Relaxed surfaces of TeW7Ca8O32 (P-4)

Miller indices refer to the conventional cell with roughly a = 7.4 Å, c = 11.4 Å. A slab's termination, or an adsorbate's site, needn't be the most stable one. Unless it was free, the lattice is the bulk crystal's, which may come from another functional.

A (001) slab (8 Ca, 32 O, 1 Te and 7 W atoms), relaxed in r2SCAN with the first 16 atoms held:
48
Lattice="7.4181 0 0 0 7.4181 0 0 0 25.4731" pbc="T T F"
Te 0 0 11.32
Ca 3.709 0 11.337
Ca 0 3.709 11.303
W 3.709 3.709 11.32
O 0.298 1.51 12.306
O 3.4 2.244 12.299
O 4.018 5.175 12.299
O 7.12 5.908 12.306
O 5.246 0.383 13.181
O 5.89 3.339 13.181
O 1.528 4.079 13.181
O 2.172 7.035 13.181
W 5.575 1.861 14.141
W 1.843 5.557 14.141
Ca 1.866 1.852 14.161
Ca 5.553 5.566 14.161
O 1.679 0.371 7.571
O 2.052 3.241 7.569
O 5.366 4.177 7.569
O 5.739 7.047 7.571
W 1.856 1.808 8.573
Ca 5.555 1.889 8.575
Ca 1.863 5.529 8.575
W 5.562 5.61 8.573
O 3.425 1.574 9.467
O 0.285 2.108 9.451
O 7.133 5.31 9.451
O 3.993 5.844 9.467
O 5.881 0.243 10.352
O 5.203 3.44 10.364
O 2.215 3.978 10.364
O 1.537 7.176 10.352
O 7.056 1.577 15.109
O 4.085 2.137 15.101
O 3.333 5.281 15.101
O 0.362 5.841 15.109
O 2.154 0.279 16.017
O 1.556 3.432 16.017
O 5.862 3.986 16.017
O 5.264 7.139 16.017
Ca 0 0 16.89
W 3.709 0 16.919
W 0 3.709 16.918
Ca 3.709 3.709 16.888
O 3.908 1.441 17.913
O 7.221 2.269 17.913
O 0.197 5.149 17.913
O 3.51 5.978 17.913

A (001) slab (8 Ca, 32 O, 1 Te and 7 W atoms), relaxed in r2SCAN with the first 16 atoms held:
48
Lattice="7.4181 0 0 0 7.4181 0 0 0 25.4859" pbc="T T F"
Ca 1.866 1.852 11.336
W 5.575 1.861 11.316
W 1.843 5.557 11.316
Ca 5.553 5.566 11.336
O 7.028 1.536 12.306
O 4.115 2.18 12.297
O 3.303 5.238 12.297
O 0.39 5.882 12.306
O 2.247 0.333 13.194
O 1.467 3.376 13.195
O 5.951 4.042 13.195
O 5.171 7.085 13.194
Ca 0 0 14.166
W 3.709 0 14.169
W 0 3.709 14.164
Ca 3.709 3.709 14.166
O 5.884 0.176 7.527
O 1.535 7.242 7.527
O 5.155 3.534 7.568
O 2.263 3.884 7.568
Te 0 0 8.475
Ca 3.709 0 8.606
Ca 0 3.709 8.557
W 3.709 3.709 8.561
O 0.247 1.55 9.443
O 7.171 5.868 9.443
O 3.458 2.164 9.482
O 3.96 5.254 9.482
O 5.272 0.355 10.392
O 5.874 3.361 10.369
O 1.544 4.057 10.369
O 2.146 7.063 10.392
O 3.996 1.496 15.119
O 7.133 2.217 15.118
O 0.285 5.201 15.118
O 3.422 5.923 15.119
O 1.587 0.299 16.023
O 2.127 3.408 16.028
O 5.291 4.01 16.028
O 5.831 7.119 16.023
W 1.858 1.853 16.93
Ca 5.565 1.854 16.902
Ca 1.853 5.564 16.902
W 5.56 5.566 16.93
O 3.298 1.659 17.925
O 0.417 2.044 17.924
O 7.001 5.374 17.924
O 4.12 5.759 17.925

A (101) slab (16 Ca, 64 O, 2 Te and 14 W atoms), relaxed in r2SCAN with the first 44 atoms held:
96
Lattice="7.4181 0 0 0 13.5521 0 0 0 27.8698" pbc="T T F"
O 0.39 1.402 11.576
O 0.383 8.177 11.577
O 2.172 3.664 11.678
O 2.18 10.421 11.692
O 3.303 1.056 12.12
O 3.339 7.825 12.116
Ca 5.553 2.04 12.371
W 1.843 2.052 12.389
Te 0 5.431 12.376
Ca 3.709 5.417 12.367
W 1.861 8.801 12.377
Ca 5.566 8.829 12.37
W 0 12.209 12.377
Ca 3.709 12.207 12.376
O 5.951 13.202 12.629
O 5.908 6.419 12.666
O 7.12 3.78 13.1
O 7.085 10.593 13.067
O 1.51 6.092 13.165
O 1.467 12.838 13.187
O 4.018 3.384 13.718
O 4.042 10.167 13.721
O 1.536 8.834 14.135
O 1.528 2.046 14.152
O 4.079 6.152 14.673
O 4.115 12.935 14.679
O 5.89 1.641 14.771
O 5.882 8.406 14.788
O 7.035 5.8 15.212
O 7.028 12.575 15.213
Ca 1.866 0.007 15.479
W 5.575 0.028 15.483
Ca 0 3.415 15.489
W 3.709 3.401 15.48
Ca 1.852 6.787 15.492
W 5.557 6.783 15.463
Ca 0 10.177 15.48
W 3.709 10.175 15.479
O 2.247 11.173 15.733
O 2.244 4.388 15.757
O 3.4 1.78 16.171
O 3.376 8.561 16.176
O 5.175 4.051 16.274
O 5.171 10.808 16.291
O 3.837 0.487 7.57
O 3.816 7.278 7.566
O 4.169 3.544 8.476
O 4.144 10.326 8.464
O 5.962 5.762 8.659
O 5.96 12.531 8.689
O 7.104 3.136 8.869
O 7.096 9.912 8.867
W 3.66 0.686 9.259
W 5.639 4.13 9.265
W 3.658 7.466 9.258
W 5.618 10.893 9.262
Ca 7.277 0.801 9.398
Ca 1.966 3.96 9.369
Ca 7.274 7.588 9.387
Ca 1.95 10.74 9.381
O 2.136 1.664 9.451
O 2.134 8.439 9.475
O 3.244 5.852 9.951
O 5.163 8.157 10.035
O 3.228 12.632 9.961
O 5.161 1.366 10.052
O 0.356 5.45 10.58
O 0.384 12.204 10.629
O 5.299 4.107 11.045
O 5.282 10.883 11.038
O 0.242 1.339 16.784
O 0.286 8.116 16.821
O 5.184 0.001 17.234
O 5.186 6.794 17.212
O 0.396 4.105 17.793
O 0.395 10.846 17.818
O 2.346 6.338 17.923
O 2.305 13.158 17.918
O 3.469 3.774 18.41
O 3.412 10.57 18.388
Ca 3.642 1.468 18.469
Ca 5.711 4.672 18.45
Ca 3.603 8.259 18.484
Ca 5.694 11.432 18.458
Te 7.395 1.323 18.609
W 1.919 4.722 18.603
W 7.353 8.122 18.596
W 1.889 11.539 18.613
O 5.882 2.311 18.981
O 5.875 9.108 18.977
O 6.994 6.496 19.187
O 7.035 13.214 19.248
O 1.484 2.011 19.36
O 1.412 8.682 19.395
O 1.721 4.935 20.288
O 1.739 11.707 20.308

A (111) slab (24 Ca, 96 O, 3 Te and 21 W atoms), relaxed in r2SCAN with the first 48 atoms held:
144
Lattice="10.4908 0 0 5.2454 12.4958 0 0 0 28.1303" pbc="T T F"
Ca 2.629 3.308 12.288
Ca 7.862 3.316 12.271
O 6.5 5.346 12.319
O 11.769 5.355 12.281
Ca 5.236 9.567 12.289
Ca 10.5 9.572 12.278
O 9.141 11.593 12.337
O 14.383 11.591 12.34
O 1.825 1.057 12.728
O 7.067 1.058 12.724
O 4.427 7.305 12.744
O 9.634 7.321 12.725
O 4.451 1.866 13.118
O 9.681 1.86 13.109
O 7.049 8.117 13.091
O 12.297 8.11 13.105
W 5.245 5.89 13.472
Te 10.491 5.89 13.472
W 7.868 12.136 13.471
W 13.114 12.14 13.473
O 9.212 4.636 13.836
O 3.991 4.659 13.804
O 6.595 10.92 13.792
O 11.844 10.921 13.788
O 6.526 3.444 14.328
O 11.756 3.443 14.33
O 9.129 9.689 14.336
O 14.368 9.674 14.347
W 7.872 8.455 14.645
W 5.258 2.228 14.671
W 10.479 2.231 14.665
W 13.11 8.445 14.667
O 11.347 6.248 15.046
O 6.063 6.252 15.021
O 8.666 12.487 15.032
O 13.915 12.485 15.035
O 0.794 0.812 15.396
O 6.055 0.802 15.397
O 3.441 7.042 15.416
O 8.684 7.048 15.401
O 3.98 2.757 15.812
O 9.21 2.756 15.814
Ca 2.623 4.774 15.845
O 6.613 9.007 15.789
O 11.853 9.008 15.807
Ca 7.868 4.804 15.859
Ca 5.245 11.037 15.852
Ca 10.491 11.037 15.852
O 6.386 7.26 7.335
O 3.708 1.004 7.425
O 8.955 1.006 7.42
O 11.611 7.273 7.415
Ca 2.606 5.477 7.814
Ca 7.845 5.465 7.819
O 4.523 9.539 7.821
Ca 5.187 11.722 7.814
Ca 10.428 11.711 7.822
O 2.009 3.277 7.857
O 7.257 3.27 7.855
O 9.848 9.504 7.853
O 7.111 10.377 8.34
O 12.366 10.413 8.346
O 4.533 4.155 8.37
O 9.789 4.167 8.384
W 2.659 1.809 8.606
W 7.907 1.805 8.607
Te 5.333 8.094 8.56
W 10.555 8.063 8.601
O 1.258 0.718 8.916
O 6.501 0.721 8.919
O 9.179 6.948 8.933
O 3.956 6.941 8.954
O 11.795 5.667 9.649
O 6.544 5.654 9.655
O 9.106 11.862 9.658
O 14.366 11.896 9.659
W 7.849 10.614 9.932
W 13.109 10.644 9.929
W 5.257 4.431 9.95
W 10.522 4.432 9.961
O 3.495 2.154 10.166
O 8.74 2.165 10.165
O 11.394 8.449 10.154
O 6.17 8.462 10.159
O 6.077 3.003 10.653
O 11.341 2.998 10.653
O 8.715 9.223 10.665
O 13.962 9.244 10.661
O 3.944 4.974 11.048
O 6.566 11.21 11.032
O 11.816 11.223 11.028
Ca 5.249 0.777 11.095
Ca 10.498 0.781 11.095
O 9.203 4.974 11.055
Ca 7.887 7.01 11.089
Ca 13.143 7.048 11.09
Ca 2.629 1.093 17.036
Ca 5.242 7.336 17.031
Ca 10.467 7.324 17.044
Ca 7.858 1.075 17.052
O 11.78 3.136 17.085
O 6.549 3.153 17.065
O 9.174 9.383 17.105
O 14.42 9.385 17.102
O 4.356 5.13 17.469
O 9.631 5.118 17.5
O 7.03 11.363 17.479
O 12.274 11.361 17.482
O 6.955 5.89 17.996
O 12.211 5.921 17.965
O 9.61 12.189 17.981
O 14.862 12.181 17.976
W 10.494 3.707 18.196
Te 5.281 3.758 18.239
W 7.862 9.944 18.192
W 13.11 9.944 18.193
O 4.005 2.472 18.515
O 9.24 2.456 18.485
O 6.596 8.697 18.463
O 11.843 8.699 18.471
O 1.376 1.143 19.207
O 6.612 1.148 19.228
O 3.958 7.401 19.194
O 9.18 7.383 19.217
W 10.472 0.044 19.523
W 5.205 0.063 19.536
W 13.064 6.292 19.514
W 7.814 6.26 19.554
O 11.234 3.945 19.779
O 8.584 10.184 19.781
O 13.835 10.191 19.78
O 6.047 3.971 19.868
Ca 2.68 2.641 20.336
Ca 7.958 2.622 20.343
O 3.268 4.846 20.267
O 8.54 4.84 20.322
Ca 5.292 8.878 20.306
Ca 10.528 8.884 20.304
O 5.889 11.073 20.262
O 11.111 11.088 20.27
O 4.152 0.839 20.732
O 9.434 0.836 20.723
O 6.764 7.072 20.727
O 12.012 7.083 20.701
